Relaxed surfaces of PtS2Sr2O2H2 (C2/m)

Miller indices refer to the conventional cell with roughly a = 14.2 Å, b = 3.7 Å, c = 6.4 Å, beta = 106.9°. A slab's termination, or an adsorbate's site, needn't be the most stable one. Unless it was free, the lattice is the bulk crystal's, which may come from another functional.

A (201) slab (6 H, 6 O, 3 Pt, 6 S and 6 Sr atoms), relaxed in r2SCAN:
27
Lattice="3.6425 0 0 1.8213 10.7737 0 0 0 27.2935" pbc="T T F"
H 3.643 1.407 7.817
S 1.821 6.246 8.7
O 3.643 1.633 8.751
Sr 3.643 4.048 9.608
Pt 3.643 7.445 9.61
Sr 1.821 0.605 10.098
S 1.821 8.737 10.453
O 1.821 3.028 10.771
H 1.821 2.901 11.737
H 3.643 6.289 11.78
S 3.643 0.465 12.709
O 3.643 6.144 12.744
Sr 3.643 8.642 13.117
Pt 1.821 1.653 13.647
Sr 1.821 5.439 14.177
O 1.821 7.936 14.549
S 3.643 2.841 14.584
H 1.821 7.791 15.514
H 1.821 0.405 15.557
O 1.821 0.278 16.522
S 3.643 5.343 16.841
Sr 1.821 2.701 17.195
Pt 1.821 6.635 17.684
Sr 1.821 10.032 17.686
O 3.643 1.673 18.542
S 3.643 7.834 18.594
H 3.643 1.899 19.476

A (20-1) slab (6 H, 6 O, 3 Pt, 6 S and 6 Sr atoms), relaxed in r2SCAN:
27
Lattice="3.6425 0 0 1.8213 8.1961 0 0 0 29.2461" pbc="T T F"
S 1.821 2.248 7.776
H 1.821 7.141 7.986
Sr 3.643 4.647 8.098
O 1.821 6.23 8.306
Pt 3.643 1.631 9.167
S 1.821 0.942 10.524
O 3.643 5.003 10.493
H 3.643 4.099 10.825
Sr 1.821 6.582 10.851
Sr 3.643 1.663 13.066
S 3.643 7.274 13.377
H 1.821 4.087 13.561
O 1.821 3.124 13.66
Pt 1.821 6.421 14.623
O 3.643 1.521 15.586
H 3.643 0.558 15.685
S 3.643 5.567 15.869
Sr 1.821 2.982 16.18
H 1.821 0.546 18.421
Sr 1.821 6.259 18.395
S 3.643 3.703 18.723
O 3.643 7.838 18.753
Pt 1.821 3.014 20.079
O 1.821 6.612 20.94
Sr 3.643 8.195 21.148
H 1.821 5.7 21.261
S 3.643 2.397 21.47

A (311) slab (10 H, 10 O, 5 Pt, 10 S and 10 Sr atoms), relaxed in r2SCAN:
45
Lattice="7.389 0 0 1.039 8.892 0 0 0 26.4781" pbc="T T F"
H 0.362 1.387 7.259
O 6.831 1.344 7.527
H 3.267 1.481 7.626
S 4.472 6.096 7.689
Sr 6.589 8.322 8.15
O 3.976 1.387 8.267
Sr 5.618 3.271 8.257
Pt 2.501 5.558 8.63
S 7.577 5.412 9.065
H 2.589 7.609 10.03
S 2.439 4.283 10.459
O 6.112 8.545 10.494
Sr 3.176 1.294 10.606
O 3.065 8.078 10.734
Pt 7.631 3.867 10.919
Sr 4.978 6.395 10.853
H 5.663 0.061 11.142
S 5.391 3.284 11.443
S 0.656 2.332 12.648
H 8.021 5.553 12.627
Sr 2.246 8.097 13.002
O 4.21 6.48 13.136
Pt 5.838 1.793 13.239
O 1.115 5.997 13.343
Sr 3.079 4.381 13.476
S 3.63 1.254 13.83
H 4.694 6.925 13.851
S 6.284 0.301 15.036
H 6.013 3.525 15.336
Sr 7.737 6.082 15.625
Pt 5.084 8.611 15.559
O 2.261 4.399 15.744
Sr 1.111 2.291 15.872
O 6.603 3.933 15.984
S 2.887 8.195 16.019
H 2.737 4.869 16.448
S 5.137 7.066 17.413
Pt 2.825 6.919 17.848
Sr 6.058 0.314 18.221
O 0.31 2.198 18.211
Sr 6.126 4.156 18.328
S 0.853 6.382 18.789
H 1.02 2.105 18.852
O 4.844 2.241 18.951
H 3.925 2.199 19.219

A (31-3) slab (12 H, 12 O, 6 Pt, 12 S and 12 Sr atoms), relaxed in r2SCAN:
54
Lattice="8.9525 0 0 -0.9179 9.8074 0 0 0 28.2702" pbc="T T F"
H 0.181 4.426 7.555
O 0.454 4.719 8.425
Sr 2.663 4.791 9.285
H 2.53 7.872 9.254
S 3.228 1.808 9.465
O 2.987 7.21 9.788
S -0.76 8.349 9.863
Pt 1.634 0.224 10.184
Sr 8.144 5.196 10.33
Sr 5.113 7.748 10.843
S 5.344 4.642 10.897
H 5.633 0.887 11.258
O 1.336 5.057 11.35
Pt 3.9 2.798 11.515
O 6.048 0.168 11.757
H 1.909 4.41 11.79
Sr 1.506 7.445 11.919
S 2.477 1.105 12.09
Sr 8.301 0.347 12.635
S 7.539 7.02 12.883
O 3.712 7.53 12.881
H 7.693 3.359 13.135
Pt 6.036 5.214 13.137
H 4.148 6.745 13.249
O 8.198 2.614 13.496
S 4.554 3.509 13.672
Sr 3.782 9.728 13.846
Sr 1.461 2.838 14.424
S 0.69 9.057 14.598
O 6.915 0.144 14.774
H 1.095 5.821 15.021
Pt 8.16 7.352 15.133
H 6.502 9.207 15.135
O 1.532 5.036 15.389
S 6.657 5.545 15.387
Sr 6.812 2.411 15.635
S 3.684 1.654 16.18
Sr 3.737 5.121 16.351
O 0.113 2.591 16.513
H 3.334 8.156 16.48
Pt 1.343 9.768 16.755
O 3.907 7.509 16.921
H 0.529 1.872 17.012
Sr 0.131 4.818 17.427
S -0.101 7.924 17.373
Sr 6.052 7.37 17.94
Pt 4.528 2.535 18.086
S 6.003 4.217 18.407
O 2.256 5.356 18.482
S 2.934 0.95 18.805
H 2.713 4.694 19.016
Sr 2.58 7.775 18.985
O 4.79 7.847 19.845
H 5.062 8.139 20.715

A (51-2) slab (12 H, 12 O, 6 Pt, 12 S and 12 Sr atoms), relaxed in r2SCAN with the first 24 atoms held:
54
Lattice="8.396 0 0 -1.8862 9.5312 0 0 0 27.7598" pbc="T T F"
O 6.524 3.997 11.699
H 5.583 4.225 11.735
Sr 4.012 9.147 11.753
H 0.254 0.946 12.026
Sr -0.062 5.556 12.009
O 7.709 1.175 12.063
S 3.715 1.722 12.835
Pt 3.314 4.056 12.88
S 2.912 6.389 12.925
O -1.082 6.937 13.698
H 6.373 7.165 13.734
Sr 6.689 2.556 13.752
H 1.044 3.887 14.026
Sr 0.728 8.496 14.008
O 0.103 4.115 14.062
S 4.505 4.663 14.835
Pt 4.104 6.996 14.88
S 3.702 9.33 14.924
O 1.594 0.347 15.697
H 0.653 0.575 15.734
Sr -0.917 5.497 15.751
Sr 3.405 1.905 16.007
H 1.834 6.827 16.025
O 0.894 7.056 16.061
H 3.375 6.895 6.588
O 3.819 6.982 7.433
Sr 5.477 8.432 8.285
S -0.167 5.432 8.713
S 1.518 0.419 8.877
H 5.249 0.9 9.18
Pt -0.027 7.593 9.203
O 6.168 0.727 9.42
Sr 2.83 6.065 9.378
Sr 7.711 2.556 10.015
O 4.774 7.325 10.262
H 5.346 6.7 10.716
Pt 2.551 1.21 10.87
S 2.143 3.552 10.89
S 1.089 8.49 10.937
S 6.328 2.562 16.823
Pt 6.752 0.311 16.889
S 5.274 7.5 16.87
H 2.071 4.353 17.044
O 2.644 3.727 17.498
Sr -0.294 8.496 17.745
O 3.136 0.794 18.34
Sr 4.587 4.988 18.382
H 4.054 0.621 18.58
Pt 7.445 3.459 18.557
S 7.785 1.102 18.883
S -0.812 5.62 19.047
Sr 1.94 2.62 19.475
O 3.598 4.07 20.327
H 4.042 4.158 21.172

A (40-1) slab (8 H, 8 O, 4 Pt, 8 S and 8 Sr atoms), relaxed in r2SCAN:
36
Lattice="3.6425 0 0 1.8213 12.9118 0 0 0 28.5829" pbc="T T F"
H 1.821 8.914 7.037
O 1.821 9.227 7.943
S 3.643 1.892 8.166
Pt 1.821 0.744 9.162
Sr 3.643 10.031 9.176
Sr 1.821 3.934 9.412
S 1.821 12.451 10.084
O 3.643 5.198 10.347
H 3.643 6.14 10.561
H 1.821 2.125 11.39
O 1.821 3.042 11.703
S 1.821 9.439 11.733
Pt 3.643 8.121 12.481
Sr 3.643 12.019 12.606
Sr 3.643 4.243 12.734
S 1.821 6.808 13.242
O 3.643 0.143 13.808
H 3.643 1.049 14.149
H 3.643 9.861 14.434
O 3.643 10.767 14.775
S 1.821 4.102 15.341
Sr 3.643 6.667 15.849
Sr 1.821 11.803 15.977
Pt 3.643 2.789 16.102
S 1.821 1.471 16.85
O 1.821 7.868 16.88
H 1.821 8.785 17.193
H 3.643 4.77 18.022
O 3.643 5.712 18.236
S 3.643 11.37 18.499
Sr 1.821 6.976 19.171
Sr 3.643 0.879 19.407
Pt 1.821 10.166 19.421
S 3.643 9.018 20.417
O 1.821 1.684 20.64
H 1.821 1.996 21.545

A (31-1) slab (8 H, 8 O, 4 Pt, 8 S and 8 Sr atoms), relaxed in r2SCAN with the first 14 atoms held:
36
Lattice="7.389 0 0 3.0411 7.8259 0 0 0 25.9963" pbc="T T F"
S 3.216 1.888 10.895
Sr 8.635 7.61 11.216
Pt 1.001 2.318 11.615
Sr 3.797 4.853 12.014
S 6.175 2.748 12.335
H 0.64 0.024 12.662
O 3.146 7.048 12.763
O 7.49 6.96 13.234
H 6.956 6.158 13.335
S 1.42 3.434 13.661
Sr 3.798 1.329 13.983
Pt 6.594 3.864 14.382
Sr 9.39 6.398 14.78
S 4.38 4.294 15.102
H 3.652 3.771 6.558
O 4.022 4.243 7.307
S 4.832 0.051 8.114
Sr 3.242 6.188 8.429
Sr 5.377 3.042 8.835
Pt 2.892 0.707 9.021
S 0.605 1.267 9.526
O 5.005 5.241 9.897
H 5.707 5.905 9.863
H 8.844 4.677 10.39
O 9.422 5.452 10.392
O 5.563 0.73 15.605
H 6.14 1.505 15.606
H 1.888 0.277 16.133
O 2.59 0.941 16.099
S 6.991 4.915 16.471
Pt 4.703 5.475 16.975
Sr 2.218 3.14 17.162
Sr 7.394 7.82 17.568
S 2.764 6.131 17.882
O 3.574 1.939 18.689
H 3.944 2.411 19.438

A (11-2) slab (10 H, 10 O, 5 Pt, 10 S and 10 Sr atoms), relaxed in r2SCAN:
45
Lattice="7.322 0 0 3.4816 9.0708 0 0 0 29.0684" pbc="T T F"
H 5.195 4.472 7.396
O 5.222 4.55 8.35
S 10.113 7.37 9.546
Sr 7.013 5.33 9.689
S 1.03 2.535 9.894
Sr 3.523 4.192 9.919
H 5.8 8.079 9.941
Pt 7.381 0.351 10.101
O 6.329 7.504 10.512
O 5.33 4.69 11.38
H 5.928 4.129 11.896
Sr 8.112 8.354 11.893
S 7.497 1.032 12.24
Pt 8.332 3.172 12.199
S 9.122 5.42 12.194
Sr 4.575 6.89 12.188
H 3.148 1.936 12.495
O 3.76 1.321 12.93
O 6.429 7.509 13.613
H 7.004 6.87 14.061
Sr 5.5 2.033 14.437
S 8.347 3.588 14.525
Pt 9.205 5.775 14.534
S 10.063 7.962 14.544
Sr 2.107 0.447 14.632
H 4.085 4.681 15.008
O 4.66 4.042 15.455
O 3.848 1.159 16.138
H 4.459 0.544 16.573
S 7.432 1.448 16.829
Sr 6.514 4.661 16.88
S 9.289 6.13 16.874
Pt 10.079 8.378 16.869
Sr 2.977 3.196 17.176
H 5.161 7.422 17.172
O 5.758 6.86 17.688
O 4.759 4.046 18.556
Pt 7.549 2.129 18.967
H 5.288 3.471 19.127
Sr 7.566 7.358 19.15
S 10.059 9.015 19.175
Sr 4.076 6.22 19.379
S 8.298 4.181 19.523
O 5.867 7 20.718
H 5.894 7.079 21.672
